Relaxed surfaces of LiCuSe2 (P21/c)

Miller indices refer to the conventional cell with roughly a = 5.8 Å, b = 7.2 Å, c = 7.5 Å, beta = 90.5°. A slab's termination, or an adsorbate's site, needn't be the most stable one. Unless it was free, the lattice is the bulk crystal's, which may come from another functional.

A (11-1) slab (12 Cu, 12 Li and 24 Se atoms), relaxed in r2SCAN+rVV10:
48
Lattice="9.0083 0 0 -3.3979 8.8683 0 0 0 25.3674" pbc="T T F"
Se 4.071 6.859 7.656
Li 4.373 4.366 7.794
Cu 1.872 7.406 8.146
Se 6.028 0.814 8.218
Se 1.977 2.877 8.279
Cu 8.413 0.02 8.469
Li 3.301 0.725 8.542
Se 0.196 5.935 8.571
Se -1.669 7.544 8.807
Se 5.673 3.001 9.41
Li -0.975 3.928 9.554
Se 0.433 1.686 9.722
Cu 3.275 3.822 10.037
Se 3.981 6.15 10.055
Li 3.077 8.749 10.569
Cu 6.269 6.557 10.743
Cu 1.846 0.012 10.855
Li 1.279 6.377 10.887
Se 4.122 0.21 11.501
Cu 4.891 2.513 11.634
Se -1.321 5.055 12.008
Li 0.009 2.755 12.127
Se 2.501 3.249 12.227
Se 7.641 0.664 12.635
Se -2.85 8.076 12.732
Se 2.291 5.49 13.14
Li 4.783 5.984 13.241
Se 6.113 3.684 13.359
Cu -0.1 6.226 13.733
Se 0.669 8.529 13.867
Li 3.512 2.362 14.481
Cu 2.945 8.727 14.512
Cu 7.531 2.182 14.625
Li -1.684 8.859 14.799
Se 0.811 2.589 15.312
Cu 1.517 4.917 15.33
Se 4.359 7.053 15.646
Li 5.766 4.811 15.813
Se -0.881 5.738 15.957
Se 6.461 1.195 16.56
Se 4.596 2.804 16.796
Li 1.49 8.014 16.825
Cu 5.387 8.72 16.898
Se 2.815 5.862 17.089
Se -1.236 7.926 17.149
Cu 2.92 1.333 17.222
Li 0.418 4.373 17.573
Se 0.72 1.88 17.712
